Relaxed surfaces of TeSr12Al6Ga8O32 (I-4)

Miller indices refer to the conventional cell with roughly a = 12.5 Å, c = 12.6 Å. A slab's termination, or an adsorbate's site, needn't be the most stable one. Unless it was free, the lattice is the bulk crystal's, which may come from another functional.

A (100) slab (12 Al, 16 Ga, 64 O, 24 Sr and 2 Te atoms), relaxed in r2SCAN with the first 49 atoms held:
118
Lattice="12.4621 0 0 0 12.6277 0 0 0 27.7802" pbc="T T F"
O 11.262 8.347 11.623
O 7.532 1.056 11.728
O 2.485 6.049 11.719
O 3.718 3.496 11.775
Ga 9.212 1.813 12.125
Ga 9.529 7.722 12.061
Al 6.231 0 12.27
Sr 0 0.158 12.27
Sr 6.231 3.26 12.27
Sr 0 6.156 12.27
Te 6.231 6.314 12.27
Sr 6.231 9.367 12.27
Al 0 9.471 12.27
Ga 3.25 1.813 12.415
Ga 2.933 7.722 12.479
O 4.93 1.056 12.812
O 8.744 3.496 12.765
O 9.977 6.049 12.821
O 1.201 8.347 12.916
O 8.63 8.912 13.06
O 10.24 0.802 13.188
O 11.816 10.595 13.471
Sr 9.318 11.142 13.641
O 6.773 11.572 13.57
Al 9.349 4.748 13.849
Sr 3.312 4.799 13.931
O 2.623 2.231 14.113
O 3.462 7.313 14.224
O 0.918 5.512 14.492
O 5.441 3.716 14.669
O 0.551 0.265 14.755
O 5.736 9.132 14.783
O 10.619 4.083 14.893
O 8.185 5.314 15.039
Sr 7.892 7.829 15.189
Ga 12.253 11.219 15.203
Ga 6.376 10.814 15.251
Sr 4.86 1.486 15.357
Al 1.579 1.566 15.383
Sr 1.371 7.799 15.414
Al 4.652 7.88 15.388
Ga 12.317 4.5 15.52
Sr 10.801 1.515 15.581
Ga 6.44 4.905 15.568
O 10.508 11.628 15.732
O 8.075 10.397 15.878
O 0.495 2.818 15.988
O 5.68 6.579 16.015
O 0.79 10.029 16.102
Sr 9.29 11.038 7.654
O 8.937 8.634 8.014
O 9.676 0.808 8.121
O 11.941 2.748 8.539
O 7.211 11.843 8.485
O 11.349 10.297 8.613
O 6.736 6.633 8.714
O 4.457 10.195 8.745
O 1.708 11.845 8.704
Sr 7.648 1.406 9.112
Sr 1.617 1.463 9.089
Sr 10.965 8.056 9.053
Al 10.804 1.511 9.186
Al 7.852 7.951 9.159
Sr 4.604 7.957 9.284
Ga 6.064 10.771 9.304
Ga -0.001 4.209 9.383
Ga 0.125 11.315 9.362
O 4.225 5.33 9.486
Ga 6.04 5.265 9.67
O 6.95 3.726 9.895
O 1.702 3.975 9.87
O 6.784 9.12 9.932
O 11.931 0.407 9.958
O 11.534 5.572 9.974
O 8.986 7.258 10.376
O 9.867 2.344 10.479
Sr 9.146 4.8 10.523
Sr 3.116 11.083 10.497
Al 3.078 4.743 10.655
O 5.649 11.546 11.05
O 0.628 10.6 11.099
O 2.211 0.799 11.398
O 3.86 8.886 11.512
O 5.366 11.821 16.356
Sr 3.067 11.002 16.511
O 2.67 0.895 16.608
O 3.627 8.589 16.659
Al 9.307 11.071 16.908
Sr 9.401 4.788 17.102
O 11.88 5.311 17.173
O 6.958 4.21 17.276
O 8.4 7.095 17.694
O 5.104 1.958 17.789
O 10.205 2.491 17.825
O 8.631 12.421 17.846
O 1.243 7.543 17.926
O 9.981 9.819 17.952
Ga 3.344 1.537 18.244
Ga 9.727 8.073 18.262
Ga 2.951 8.167 18.349
Ga 8.886 1.492 18.397
Sr 12.437 9.629 18.423
Al 6.162 3.202 18.51
Al 0.088 6.311 18.498
Sr 6.069 6.366 18.492
Sr 6.139 12.501 18.509
Sr 0.179 3.107 18.617
O 2.482 9.962 18.899
O 11.232 7.453 18.962
O 2.448 2.808 19.051
O 3.721 12.476 19.082
O 7.376 2.013 19.159
O 3.956 7.091 19.325
O 5.409 4.342 19.546
O 0.73 5.196 19.623
Al 2.403 11.525 19.613
Sr 3.104 4.88 20.037
Te 0.184 12.405 20.273

A (310) slab (18 Al, 24 Ga, 96 O, 36 Sr and 3 Te atoms), relaxed in r2SCAN with the first 72 atoms held:
177
Lattice="12.6277 0 0 -6.3138 19.7044 0 0 0 28.6932" pbc="T T F"
O 0.802 2.139 12.134
O 6.049 1.707 12.268
O 4.083 3.876 12.314
Sr 1.515 4.587 12.359
O 0.999 18.726 12.402
Sr -1.515 19.052 12.352
Ga 7.722 0.845 12.452
Ga 4.5 10.756 12.511
Ga -1.408 11.077 12.551
O -0.999 4.636 12.684
O -2.033 12.859 12.684
O -4.281 14.786 12.742
Ga 1.813 0.805 12.773
O 2.818 10.109 12.97
O 7.369 7.985 13.111
Sr 11.142 2.277 13.152
Al 4.748 2.484 13.188
O -2.598 9.908 13.214
Al 1.566 17.246 13.163
O 3.496 1.264 13.42
O 0.265 11.261 13.413
Sr -4.828 17.209 13.37
O 5.512 16.191 13.508
O 8.912 1.508 13.621
O 2.598 6.374 13.732
Al -3.157 13.793 13.677
Sr 0.158 13.793 13.677
Sr 6.156 13.793 13.677
O 5.512 11.395 13.845
O 9.81 6.618 13.933
O 0.265 16.325 13.94
Sr 7.799 10.377 13.983
O -2.598 17.679 14.139
Al -1.566 5.397 14.165
Sr 4.828 5.605 14.201
Al 1.566 10.341 14.19
O -5.258 19.601 14.242
O 2.818 17.477 14.383
Ga 8.127 7.077 14.58
O 8.347 12.8 14.611
O 5.314 3.245 14.669
O -2.033 14.728 14.67
Ga -1.408 16.509 14.802
Ga 4.5 16.83 14.842
Ga 1.408 7.037 14.901
Sr 7.829 3.295 14.994
O 10.397 4.006 15.039
Sr -1.515 8.534 15.001
O 0.999 8.86 14.951
O -0.265 6.174 15.085
O 7.116 5.743 15.219
O 11.572 1.405 15.544
Al 0 0 15.647
Sr 3.26 0 15.647
Te 6.314 0 15.647
Sr 9.367 0 15.647
O 2.231 11.215 15.582
O 8.544 8.49 15.712
O 5.258 18.299 15.75
O 0.802 13.961 16.075
O 6.049 13.53 16.209
O 7.313 10.845 16.343
Sr 4.799 11.17 16.293
O 4.083 15.698 16.255
Sr 1.515 16.409 16.3
Ga 7.722 12.667 16.393
Ga 10.814 2.874 16.452
Ga 4.905 3.195 16.492
O 4.281 4.977 16.624
O -0.999 16.459 16.625
O 2.033 6.904 16.683
Ga 1.813 12.628 16.714
O 8.595 7.174 7.727
O 0.967 6.951 8.303
Sr -1.753 7.258 8.263
O -0.423 9.522 8.34
O 7.088 9.989 8.339
Sr 7.89 12.233 8.278
O -2.395 11.806 8.569
O 10.659 1.192 8.754
Ga 8.08 8.573 8.758
O 8.245 3.011 8.945
O 5.544 12.483 8.884
Ga 1.032 8.685 8.979
Sr 7.725 5.35 9.074
Ga 4.754 19.22 9.082
Sr 4.912 10.215 9.165
Al -1.701 10.378 9.238
O -6.046 19.288 9.418
O -2.868 9.084 9.539
O 3.808 17.843 9.482
O 2.544 9.455 9.564
O 5.541 4.329 9.652
Al 1.236 5.971 9.688
O -3.935 14.128 9.722
Sr 6.166 1.99 9.753
Al 9.416 2.084 9.752
Sr 0.13 2.173 9.755
O 0.218 4.577 9.994
O 3.55 14.475 10.025
Sr 1.349 18.399 10.014
O -0.745 19.323 10.055
O 9.981 5.862 10.163
Al 4.822 13.22 10.234
Sr -1.735 13.363 10.177
O 7.338 7.678 10.307
Al -5.044 18.324 10.398
O 2.769 5.691 10.455
O 8.486 0.906 10.716
O 10.652 2.9 10.753
O -0.96 11.027 10.757
O 7.238 16.72 10.812
Ga -1.507 4.71 10.881
Ga 4.507 5.028 10.891
Ga 2.051 14.71 10.914
Sr 1.524 11.199 11.028
Ga 7.684 14.827 10.972
O 4 11.959 11.184
O 0.693 13.651 11.157
O 5.96 14.177 11.225
Sr 4.705 16.346 11.161
Te 0.063 7.753 11.48
Sr 9.488 7.847 11.641
O 5.262 9.307 11.579
O -4.132 19.07 11.621
Al 6.31 7.864 11.693
O 2.162 16.317 11.744
Sr 3.141 7.918 11.791
O 5.176 6.518 11.855
O 9.092 2.165 16.904
O 1.095 0.156 16.98
Al 7.758 9.287 17.062
Sr -1.411 13.896 17.089
O 3.804 1.963 17.182
Al 4.752 14.311 17.181
O 6.605 3.371 17.319
O 6.315 8.402 17.421
O 3.493 13.039 17.445
O -0.876 8.347 17.528
Sr 1.516 9.414 17.473
Sr 6.329 5.978 17.578
O 0.337 11.764 17.552
Al 7.571 1.997 17.704
O -0.743 3.546 17.681
Sr -0.032 5.815 17.66
Al 3.122 5.886 17.673
O 2.533 18.209 17.722
O -3.866 13.193 17.759
O -2.868 18.389 17.797
O 3.783 9.925 18.058
Al -1.669 17.154 18.107
Sr 1.485 2.515 18.228
Sr 4.851 17.301 18.201
O 8.938 9.525 18.326
Ga 0.983 18.917 18.272
Ga -1.91 9.446 18.425
O 1.984 4.847 18.453
Ga -4.565 18.939 18.526
O 4.278 6.913 18.554
O 5.361 14.981 18.64
Ga 4.94 8.646 18.709
O -5.561 17.506 18.896
O 7.197 0.925 18.972
O -2.29 15.736 18.955
O -0.402 18.025 18.979
Sr 4.525 0.575 19.106
Sr 7.719 15.222 19.136
Al -0.017 11.778 19.302
O -1.535 10.829 19.485
O 2.25 0.629 19.568
O -0.589 13.461 19.554
Sr 8.708 11.589 19.771
Sr 3.541 11.665 19.756
O 1.396 11.094 19.957
Ga -2.028 14.339 20.095
Te 6.02 9.761 20.8
O -3.546 13.787 20.752

A (130) slab (18 Al, 24 Ga, 96 O, 36 Sr and 3 Te atoms), relaxed in r2SCAN with the first 72 atoms held:
177
Lattice="12.6277 0 0 -6.3138 19.7044 0 0 0 28.5271" pbc="T T F"
O 7.369 2.879 11.94
Ga 4.905 10.581 11.892
Ga 8.127 1.159 12.094
O 5.258 4.867 12.076
O -2.231 8.933 12.115
O 2.231 14.663 12.065
Ga -1.813 10.742 12.172
O 7.313 13.832 12.225
Ga 1.408 0.878 12.255
O -3.496 11.497 12.415
O 3.716 11.813 12.429
Sr 4.799 14.067 12.456
Sr 7.829 9.323 12.71
O -4.281 16.391 12.751
O 5.314 9.093 12.945
O -0.999 6.671 13.023
Al -3.157 17.734 12.984
Sr 0.158 17.734 12.984
Sr 6.156 17.734 12.984
O -4.281 19.077 13.218
Sr 1.515 6.44 13.258
Sr 11.113 1.696 13.513
O 10.029 3.95 13.539
O 2.818 4.266 13.554
O 0.999 1.932 13.744
Ga 7.722 14.885 13.713
Ga 4.5 5.021 13.796
O 8.544 1.101 13.904
O 4.083 6.831 13.854
O -1.056 10.897 13.892
Ga 1.813 14.605 13.874
O 1.056 12.885 14.029
Ga -1.408 5.182 14.077
O 6.049 15.55 14.293
O -2.033 17.5 14.328
Sr 7.799 3.616 14.376
Al 4.748 8.365 14.443
Al 1.566 3.429 14.471
Sr -1.486 8.46 14.63
O 3.496 14.363 14.63
O 0.802 15.916 14.558
O 0.265 4.602 14.742
O 5.512 19.308 14.802
O -3.716 14.348 14.946
O 8.912 9.297 14.964
Sr -3.26 11.823 14.955
Al 0 11.823 14.955
Sr 3.26 11.823 14.955
Te 6.314 11.823 14.955
O 5.512 4.338 15.108
O 0.265 19.043 15.168
O 3.496 9.282 15.28
Sr -1.486 15.185 15.28
Al 7.88 0.512 15.438
O 0.802 7.729 15.351
Sr 1.486 0.325 15.533
Al 4.748 15.28 15.467
O 10.595 6.145 15.582
O 6.049 8.095 15.616
Ga -1.408 18.463 15.833
O 1.056 10.76 15.881
O 2.231 2.84 16.006
Ga 1.813 9.04 16.035
O -1.056 12.748 16.017
O 4.083 16.814 16.055
Ga 4.5 18.624 16.113
O 7.313 2.009 16.166
Ga 7.722 8.76 16.196
Sr 4.799 2.244 16.396
O 2.818 19.379 16.355
O -2.598 19.695 16.37
Sr 1.515 17.205 16.651
O -0.346 12.045 7.802
O 4.481 10.197 7.855
Ga 1.147 12.595 8.529
O 1.976 8.647 8.839
Sr -0.174 9.905 8.982
Al 3.255 9.931 8.994
Sr 6.366 10.081 9.043
O -0.858 18.378 9.023
O 2.075 11.265 9.312
Te -0.373 2.841 9.417
Sr -1.835 13.326 9.422
Sr 1.429 18.436 9.41
O 1.049 13.952 9.675
O 2.83 16.322 9.686
O -2.371 15.579 9.757
O 4.208 18.884 9.757
O -4.131 12.926 9.912
Ga 1.468 7.398 9.991
O 5.099 2.935 10.081
Ga -1.368 17.026 10.118
Ga 4.365 17.14 10.108
O 7.397 4.955 10.185
Sr 4.755 0.546 10.441
Ga 8.041 6.588 10.38
O -0.248 7.772 10.408
Sr -4.618 15.399 10.447
Al 11.195 0.674 10.492
O 7.099 8.068 10.484
O 4.198 9.565 10.473
Al 1.623 15.37 10.56
O 9.779 6.446 10.784
O -0.777 11.371 10.824
O 0.359 16.517 10.828
Sr 2.992 3.708 10.881
O 2.473 6.337 10.947
Al 6.225 3.834 11.001
Sr 9.597 3.877 10.998
O 5.592 16.242 10.991
O 2.697 1.449 11.203
Sr 4.784 7.252 11.35
O 6.579 11.156 11.263
O 9.817 1.405 11.351
Al 7.906 12.359 11.439
O 0.799 19.558 11.409
Al -1.582 7.413 11.524
Sr 1.482 12.223 11.648
O -2.039 17.942 11.643
O 12.333 0.217 11.763
O 8.316 4.62 16.603
Sr 6.217 5.907 16.915
Al 9.479 5.904 16.941
Sr 0.108 5.845 16.986
O 5.231 14.483 16.965
O -1.007 17.066 17.021
O 8.379 7.277 17.15
Ga 5.289 12.655 17.32
Sr 7.817 14.299 17.333
O -3.481 12.161 17.418
O 3.733 11.763 17.472
Ga 7.746 3.131 17.645
Sr 4.773 9.445 17.571
O 7.265 9.816 17.627
O 5.508 18.63 17.695
Ga 1.797 2.755 17.809
O 2.296 8.883 17.818
Ga -1.791 12.819 17.762
O -2.213 14.707 17.81
O 1.16 1.021 17.93
O 6.022 3.754 18.103
Al -1.937 16.317 18.247
O 10.565 5.632 18.279
Al 7.981 11.245 18.439
Sr 1.459 11.353 18.447
O 3.516 2.579 18.515
O 0.751 4.023 18.493
O 6.645 12.421 18.502
Sr 4.624 16.443 18.542
O 8.99 2.476 18.672
O 2.537 17.403 18.698
Al 12.562 0.08 18.829
O 5.591 7.392 18.881
Sr 3.312 0.152 19.047
O -0.732 12.123 18.974
O 7.035 15.804 19.039
Sr 9.142 0.1 19.091
O 0.374 7.021 19.07
O -2.9 17.279 19.24
Al 4.878 3.333 19.4
Al 1.53 8.312 19.353
Sr 11.036 3.313 19.504
Sr 8.102 8.27 19.494
Ga -4.723 17.205 19.509
O 11.349 0.931 19.663
Ga -1.344 6.542 19.826
Ga 4.312 6.573 19.776
O 8.749 10.547 19.805
O -5.191 18.861 19.844
O 0.851 9.74 20.021
O 4.174 4.818 20.091
O 2.79 7.371 20.23
O -2.318 7.988 20.188
Sr -1.526 10.231 20.368
Sr 1.449 5.204 20.488
Te 5.905 1.28 20.619
O -0.84 5.175 20.897

A (110) slab (12 Al, 16 Ga, 64 O, 24 Sr and 2 Te atoms), relaxed in r2SCAN with the first 68 atoms held:
118
Lattice="10.8405 0 0 -3.4858 10.2648 0 0 0 33.7792" pbc="T T F"
O 7.543 1.133 12.131
O 2.003 5.033 12.091
Sr 9.09 3.118 12.445
Al -1.698 7.057 12.643
O 3.346 0.799 12.693
Sr 5.375 2.089 12.768
O -0.755 5.564 12.803
O 4.728 5.678 12.858
O 7.442 6.736 12.982
Ga 0.824 4.946 13.56
Ga 8.004 0.3 13.739
O 0.481 3.122 13.682
O 6.976 3.755 13.741
Ga 6.364 5.439 13.765
O -1.17 8.28 13.814
O 4.917 8.815 13.81
Ga -0.89 10.137 14.035
O 9.159 1.531 14.593
O 6.393 0.685 14.655
Sr 3.556 7.047 14.708
Sr 7.196 8.515 14.794
O 1.051 0.477 14.895
Al 0.027 1.907 14.877
O 1.434 5.754 15.039
O 5.991 6.219 15.41
O 0.218 10.112 15.569
Al 5.42 0 15.961
Sr 7.351 2.695 15.961
Sr 0.004 7.57 15.961
O 2.342 8.59 16.353
O 0.285 2.54 16.512
O -2.176 8.34 16.883
Al 5.474 5.772 17.045
O 3.791 6.281 17.027
Sr 2.072 4.419 17.128
Sr 1.851 0.501 17.214
O 5.756 1.142 17.267
O 5.668 4.032 17.329
Ga 2.722 7.549 17.887
O 3.089 2.358 18.112
O 1.053 6.687 18.108
Ga 4.873 2.543 18.183
Ga -0.574 2.642 18.157
O 8.475 2.681 18.181
O 6.478 6.592 18.24
Ga 8.095 7.503 18.362
O 0.307 4.08 18.94
O 0.179 1.17 19.064
O -1.651 6.206 19.119
Sr 7.413 0.629 19.154
O 3.358 8.558 19.229
Al 0.065 5.794 19.279
Sr 7.193 4.477 19.477
O 5.81 2.375 19.791
O 7.799 8.648 19.831
Al 0 0 20.367
Sr 1.899 2.65 20.367
Te 3.677 5.132 20.367
Sr 5.456 7.614 20.367
O 0.38 6.265 20.944
O 5.681 10.166 20.903
Sr 1.927 8.25 21.257
Al 5.465 1.925 21.455
O 7.023 5.931 21.505
O 6.408 0.432 21.615
Sr -1.788 7.221 21.58
O 1.051 0.546 21.67
O 3.765 1.603 21.794
O 3.995 7.691 7.739
O 0.067 1.186 8.072
O 5.006 3.493 8.204
Sr 5.319 5.739 8.206
Sr 5.469 9.462 8.154
O -1.532 9.236 8.633
Al 1.583 0.643 8.658
O 6.734 7.522 9.211
O 8.261 1.403 9.292
Ga 3.096 7.72 9.31
O 2.807 1.549 9.419
Ga 9.973 1.92 9.485
Ga 4.483 2.487 9.518
O 1.373 7.697 9.725
Ga -2.584 8.255 9.772
O 3.934 6.246 10.243
O 3.959 9.19 10.187
O 5.493 1.114 10.317
O -0.344 3.379 10.37
Sr 0.294 5.745 10.382
Al 7.182 0.642 10.461
Sr 0.276 9.594 10.568
O -1.415 7.461 10.941
O 4.089 3.462 11.12
Te 0.028 0.012 11.373
Al 3.696 5.111 11.554
Sr 5.462 7.734 11.561
Sr 1.894 2.513 11.651
O 4.164 8.189 22.436
Ga 4.522 10.082 22.391
Ga 0.765 5.338 22.539
O -0.176 8.874 22.519
O 1.287 3.622 22.556
Ga 2.687 0.304 22.652
O 6.003 3.118 22.657
Ga 6.403 4.988 22.962
Al 3.731 6.584 22.974
O -0.787 5.826 23.346
O 2.028 6.562 23.31
Sr 3.457 3.262 23.618
O 4.753 5.463 23.718
O 8.662 0.697 23.769
Sr 0.075 1.78 23.849
O 2.425 1.131 24.244
O 7.536 4.896 24.359
Sr 7.552 2.523 24.732
Al -1.582 5.103 24.816
Sr 0.139 7.714 24.762
O 9.662 3.399 24.994
O -1.128 6.341 25.921
